Relaxed structures: Immm Ti3B4(001) on Amm2 La4O4Se3(110)

12 cells of Ti3B4(001) on 1 of La4O4Se3(110), with [100] along [1-10]; the film is strained by +4.0% and +1.1% in the plane and −0.5% along its normal. The learned potential PET-MAD placed the film on the substrate, for up to three pairs of terminations. DFT then relaxed up to 6 Å on each side of the interface, with the rest of the substrate held and the rest of the film rigid, and the same atoms of each slab alone.

The interface (96 B, 40 La, 40 O, 30 Se and 72 Ti atoms), relaxed in r2SCAN+rVV10:
278
Lattice="9.4647 0 0 0 13.1573 0 0 0 46.08" pbc="T T F"
Se 8.002 4.89 7.108
O 7.814 1.245 7.256
La 3.286 2.443 7.418
O 1.55 1.464 8.036
Se 1.883 10.691 8.024
La 6.402 0.029 8.111
Se 5.858 4.38 8.141
O 5.747 8.106 8.234
La 1.101 6.614 8.255
O 4.274 1.089 8.76
La 8.922 2.4 8.776
O 9.07 7.754 9.074
La 4.16 9.133 9.184
Se 8.405 11.264 9.266
Se 2.724 4.254 9.612
La 6.93 6.918 9.622
O 2.303 7.627 9.789
La 2.215 13.111 9.811
O 7.051 1.351 9.933
Se 6.172 11.197 10.417
O 0.472 1.209 10.751
La 5.138 2.399 10.838
La 0.5 9.067 10.77
O 5.056 7.72 10.925
Se 9.194 4.721 11.076
O 3.272 1.158 11.626
La 8.023 0.185 11.739
O 7.984 8.139 11.748
La 3.243 6.551 11.76
Se 3.299 10.734 11.782
Se 6.941 4.67 12.149
O 6.033 1.182 12.649
La 1.439 2.427 12.554
O 1.397 7.76 12.603
La 5.978 9.021 12.675
Se 0.546 11.293 13.01
La 4.157 0 13.548
O 8.889 1.531 13.548
Se 4.157 4.079 13.548
La 8.889 6.819 13.548
O 4.157 7.721 13.548
Se 7.768 11.293 14.086
O 2.281 1.182 14.447
La 2.337 9.021 14.421
La 6.862 2.442 14.52
O 6.918 7.76 14.493
Se 1.431 4.714 14.855
La 0.309 0.24 15.393
O 5.042 1.143 15.393
La 5.042 6.578 15.393
O 0.309 8.11 15.393
Se 5.042 10.658 15.393
Se 8.653 4.714 15.931
O 7.802 1.182 16.338
La 3.221 2.442 16.266
O 3.166 7.76 16.293
La 7.747 9.021 16.365
Se 2.315 11.293 16.7
La 5.926 0 17.238
O 1.194 1.531 17.238
Se 5.926 4.079 17.238
La 1.194 6.819 17.238
O 5.926 7.721 17.238
Se 0.073 11.293 17.776
O 4.05 1.182 18.137
La 4.106 9.021 18.111
La 8.632 2.442 18.21
O 8.687 7.76 18.183
Se 3.2 4.714 18.545
La 2.079 0.24 19.083
O 6.811 1.143 19.083
La 6.811 6.578 19.083
O 2.079 8.11 19.083
Se 6.811 10.658 19.083
Se 0.957 4.714 19.62
La 4.918 2.454 20.003
O 4.959 7.734 19.966
La 0.105 9.024 20.034
O 0.086 1.212 20.09
Se 4.195 11.319 20.397
O 2.894 1.437 20.926
La 2.998 6.739 20.91
O 7.749 7.721 20.912
La 7.615 0.082 20.959
Se 7.69 4.156 21.001
Se 1.943 11.201 21.433
La 5.908 9.035 21.688
O 5.653 1.142 21.877
La 0.954 2.525 21.89
O 1.055 7.717 21.948
Se 4.189 4.287 22.399
O 3.992 7.952 22.643
Se 8.634 10.716 22.604
La 8.65 6.587 22.71
La 3.601 0.183 22.849
O 8.403 1.348 22.848
O 6.789 7.854 23.538
O 1.691 1.191 23.55
La 6.413 2.467 23.65
La 2.084 8.915 23.833
La 9.351 0.024 24.427
La 4.931 6.6 24.375
Se 6.148 12.171 24.806
Se 7.561 4.908 24.916
Se 2.006 5.335 24.998
La 7.654 9.455 25.085
Se 2.334 11.603 25.106
O 0.297 8.511 25.285
O 3.732 8.32 25.386
O 5.298 2.006 25.689
Ti 3.99 1.926 27.138
Ti 6.755 1.906 27.188
Ti 0.627 5.169 27.197
Ti 0.548 8.411 27.18
Ti 3.757 8.451 27.221
Ti 3.763 11.768 27.225
Ti 6.873 11.786 27.248
Ti 0.588 1.924 27.319
Ti 3.584 5.155 27.271
Ti 6.928 5.167 27.285
Ti 0.702 11.714 27.283
Ti 6.907 8.44 27.431
B 8.512 0.242 27.934
B 8.486 10.115 27.945
B 2.189 0.28 27.992
B 2.167 3.515 28.02
B 8.48 3.505 28.012
B 5.296 6.768 27.974
B 8.472 6.805 28.031
B 2.186 10.07 28.047
B 5.338 10.108 28.009
B 5.328 0.238 28.065
B 5.313 3.593 28.062
B 2.149 6.819 28.059
B 0.607 0.244 28.867
B 3.753 0.259 28.873
B 6.922 0.251 28.864
B 0.591 3.536 28.891
B 3.743 3.528 28.89
B 6.901 3.528 28.886
B 0.581 6.8 28.892
B 3.734 6.802 28.885
B 6.883 6.787 28.906
B 0.597 10.085 28.868
B 3.756 10.115 28.882
B 6.915 10.134 28.903
Ti 2.17 1.886 29.747
Ti 2.182 11.753 29.747
Ti 8.488 11.754 29.746
Ti 5.335 1.889 29.757
Ti 8.482 1.884 29.752
Ti 2.161 5.169 29.772
Ti 5.312 5.164 29.776
Ti 8.482 5.162 29.765
Ti 2.169 8.453 29.77
Ti 5.322 8.456 29.764
Ti 8.475 8.459 29.772
Ti 5.329 11.764 29.759
B 0.596 0.237 30.639
B 3.748 0.245 30.646
B 6.917 0.24 30.642
B 0.589 10.106 30.645
B 0.593 3.526 30.655
B 3.743 3.525 30.656
B 6.905 3.525 30.654
B 0.585 6.813 30.657
B 3.747 6.811 30.655
B 6.893 6.807 30.663
B 3.753 10.107 30.653
B 6.91 10.112 30.654
B 2.174 0.237 31.566
B 5.328 0.241 31.565
B 8.484 0.24 31.565
B 2.171 3.526 31.578
B 5.324 3.523 31.576
B 8.48 3.526 31.574
B 2.169 6.819 31.572
B 5.32 6.813 31.582
B 8.479 6.812 31.577
B 2.172 10.104 31.565
B 5.326 10.11 31.574
B 8.484 10.11 31.573
Ti 0.593 1.882 32.284
Ti 3.748 1.882 32.284
Ti 6.903 1.882 32.284
Ti 0.593 5.171 32.284
Ti 3.748 5.171 32.284
Ti 6.903 5.171 32.284
Ti 0.593 8.461 32.284
Ti 3.748 8.461 32.284
Ti 6.903 8.461 32.284
Ti 0.593 11.75 32.284
Ti 3.748 11.75 32.284
Ti 6.903 11.75 32.284
Ti 2.171 0.237 34.05
Ti 5.326 0.237 34.05
Ti 8.481 0.237 34.05
Ti 2.171 3.527 34.05
Ti 5.326 3.527 34.05
Ti 8.481 3.527 34.05
Ti 2.171 6.816 34.05
Ti 5.326 6.816 34.05
Ti 8.481 6.816 34.05
Ti 2.171 10.105 34.05
Ti 5.326 10.105 34.05
Ti 8.481 10.105 34.05
B 0.592 1.883 34.761
B 3.747 1.883 34.761
B 6.902 1.883 34.761
B 0.592 5.172 34.761
B 3.747 5.172 34.761
B 6.902 5.172 34.761
B 0.592 8.461 34.761
B 3.747 8.461 34.761
B 6.902 8.461 34.761
B 0.592 11.751 34.761
B 3.747 11.751 34.761
B 6.902 11.751 34.761
B 2.169 1.882 35.67
B 5.324 1.882 35.67
B 8.478 1.882 35.67
B 2.169 5.172 35.67
B 5.324 5.172 35.67
B 8.478 5.172 35.67
B 2.169 8.461 35.67
B 5.324 8.461 35.67
B 8.478 8.461 35.67
B 2.169 11.75 35.67
B 5.324 11.75 35.67
B 8.478 11.75 35.67
Ti 0.591 0.237 36.566
Ti 3.746 0.237 36.566
Ti 6.901 0.237 36.566
Ti 0.591 3.527 36.566
Ti 3.746 3.527 36.566
Ti 6.901 3.527 36.566
Ti 0.591 6.816 36.566
Ti 3.746 6.816 36.566
Ti 6.901 6.816 36.566
Ti 0.591 10.105 36.566
Ti 3.746 10.105 36.566
Ti 6.901 10.105 36.566
B 2.168 1.882 37.428
B 5.323 1.882 37.428
B 8.478 1.882 37.428
B 2.168 5.172 37.428
B 5.323 5.172 37.428
B 8.478 5.172 37.428
B 2.168 8.461 37.428
B 5.323 8.461 37.428
B 8.478 8.461 37.428
B 2.168 11.751 37.428
B 5.323 11.751 37.428
B 8.478 11.751 37.428
B 0.591 1.883 38.359
B 3.746 1.883 38.359
B 6.901 1.883 38.359
B 0.591 5.172 38.359
B 3.746 5.172 38.359
B 6.901 5.172 38.359
B 0.591 8.461 38.359
B 3.746 8.461 38.359
B 6.901 8.461 38.359
B 0.591 11.751 38.359
B 3.746 11.751 38.359
B 6.901 11.751 38.359
Ti 2.168 0.239 38.999
Ti 5.323 0.239 38.999
Ti 8.478 0.239 38.999
Ti 2.168 3.529 38.999
Ti 5.323 3.529 38.999
Ti 8.478 3.529 38.999
Ti 2.168 6.818 38.999
Ti 5.323 6.818 38.999
Ti 8.478 6.818 38.999
Ti 2.168 10.107 38.999
Ti 5.323 10.107 38.999
Ti 8.478 10.107 38.999

The strained slab of Immm Ti3B4(001) alone (96 B and 72 Ti atoms), relaxed in r2SCAN+rVV10:
168
Lattice="9.4647 0 0 0 13.1573 0 0 0 25.6" pbc="T T F"
Ti 0.597 1.869 6.964
Ti 3.752 1.869 6.964
Ti 6.907 1.869 6.964
Ti 0.597 5.158 6.964
Ti 3.752 5.158 6.964
Ti 6.907 5.158 6.964
Ti 0.597 8.448 6.963
Ti 3.752 8.448 6.963
Ti 6.907 8.448 6.963
Ti 0.597 11.737 6.964
Ti 3.752 11.737 6.963
Ti 6.907 11.737 6.964
B 2.175 0.224 7.629
B 5.33 0.224 7.629
B 8.485 0.224 7.629
B 2.175 3.514 7.629
B 5.33 3.514 7.629
B 8.485 3.514 7.629
B 2.175 6.803 7.629
B 5.33 6.803 7.629
B 8.485 6.803 7.629
B 2.175 10.092 7.629
B 5.33 10.092 7.629
B 8.485 10.092 7.629
B 0.597 0.224 8.53
B 3.752 0.224 8.53
B 6.907 0.224 8.53
B 0.597 3.514 8.53
B 3.752 3.514 8.53
B 6.907 3.514 8.53
B 0.597 6.803 8.53
B 3.752 6.803 8.53
B 6.907 6.803 8.53
B 0.597 10.092 8.53
B 3.752 10.092 8.53
B 6.907 10.092 8.53
Ti 2.175 1.869 9.406
Ti 5.33 1.869 9.406
Ti 8.485 1.869 9.406
Ti 2.175 5.158 9.406
Ti 5.33 5.158 9.406
Ti 8.485 5.158 9.406
Ti 2.175 8.447 9.406
Ti 5.33 8.447 9.406
Ti 8.485 8.447 9.406
Ti 2.175 11.737 9.406
Ti 5.33 11.737 9.406
Ti 8.485 11.737 9.406
B 0.597 0.224 10.298
B 3.752 0.224 10.298
B 6.907 0.224 10.298
B 0.597 3.513 10.298
B 3.752 3.513 10.298
B 6.907 3.513 10.298
B 0.597 6.803 10.298
B 3.752 6.803 10.298
B 6.907 6.803 10.298
B 0.597 10.092 10.298
B 3.752 10.092 10.298
B 6.907 10.092 10.298
B 2.175 0.224 11.216
B 5.33 0.224 11.216
B 8.485 0.224 11.216
B 2.175 3.513 11.216
B 5.33 3.513 11.216
B 8.485 3.513 11.216
B 2.175 6.803 11.216
B 5.33 6.803 11.216
B 8.485 6.803 11.216
B 2.175 10.092 11.216
B 5.33 10.092 11.216
B 8.485 10.092 11.216
Ti 0.597 1.869 11.918
Ti 3.752 1.869 11.918
Ti 6.907 1.869 11.918
Ti 0.597 5.158 11.918
Ti 3.752 5.158 11.918
Ti 6.907 5.158 11.918
Ti 0.597 8.447 11.918
Ti 3.752 8.447 11.918
Ti 6.907 8.447 11.918
Ti 0.597 11.737 11.918
Ti 3.752 11.737 11.918
Ti 6.907 11.737 11.918
Ti 2.175 0.224 13.683
Ti 5.33 0.224 13.683
Ti 8.485 0.224 13.683
Ti 2.175 3.513 13.683
Ti 5.33 3.513 13.683
Ti 8.485 3.513 13.683
Ti 2.175 6.803 13.683
Ti 5.33 6.803 13.683
Ti 8.485 6.803 13.683
Ti 2.175 10.092 13.683
Ti 5.33 10.092 13.683
Ti 8.485 10.092 13.683
B 0.596 1.869 14.395
B 3.751 1.869 14.395
B 6.906 1.869 14.395
B 0.596 5.159 14.395
B 3.751 5.159 14.395
B 6.906 5.159 14.395
B 0.596 8.448 14.395
B 3.751 8.448 14.395
B 6.906 8.448 14.395
B 0.596 11.737 14.395
B 3.751 11.737 14.395
B 6.906 11.737 14.395
B 2.173 1.869 15.304
B 5.328 1.869 15.304
B 8.482 1.869 15.304
B 2.173 5.158 15.304
B 5.328 5.158 15.304
B 8.482 5.158 15.304
B 2.173 8.447 15.304
B 5.328 8.447 15.304
B 8.482 8.447 15.304
B 2.173 11.737 15.304
B 5.328 11.737 15.304
B 8.482 11.737 15.304
Ti 0.595 0.224 16.2
Ti 3.75 0.224 16.2
Ti 6.905 0.224 16.2
Ti 0.595 3.513 16.2
Ti 3.75 3.513 16.2
Ti 6.905 3.513 16.2
Ti 0.595 6.803 16.2
Ti 3.75 6.803 16.2
Ti 6.905 6.803 16.2
Ti 0.595 10.092 16.2
Ti 3.75 10.092 16.2
Ti 6.905 10.092 16.2
B 2.172 1.869 17.062
B 5.327 1.869 17.062
B 8.482 1.869 17.062
B 2.172 5.158 17.062
B 5.327 5.158 17.062
B 8.482 5.158 17.062
B 2.172 8.448 17.062
B 5.327 8.448 17.062
B 8.482 8.448 17.062
B 2.172 11.737 17.062
B 5.327 11.737 17.062
B 8.482 11.737 17.062
B 0.595 1.869 17.993
B 3.75 1.869 17.993
B 6.905 1.869 17.993
B 0.595 5.159 17.993
B 3.75 5.159 17.993
B 6.905 5.159 17.993
B 0.595 8.448 17.993
B 3.75 8.448 17.993
B 6.905 8.448 17.993
B 0.595 11.737 17.993
B 3.75 11.737 17.993
B 6.905 11.737 17.993
Ti 2.172 0.226 18.633
Ti 5.327 0.226 18.633
Ti 8.482 0.226 18.633
Ti 2.172 3.515 18.633
Ti 5.327 3.515 18.633
Ti 8.482 3.515 18.633
Ti 2.172 6.805 18.633
Ti 5.327 6.805 18.633
Ti 8.482 6.805 18.633
Ti 2.172 10.094 18.633
Ti 5.327 10.094 18.633
Ti 8.482 10.094 18.633
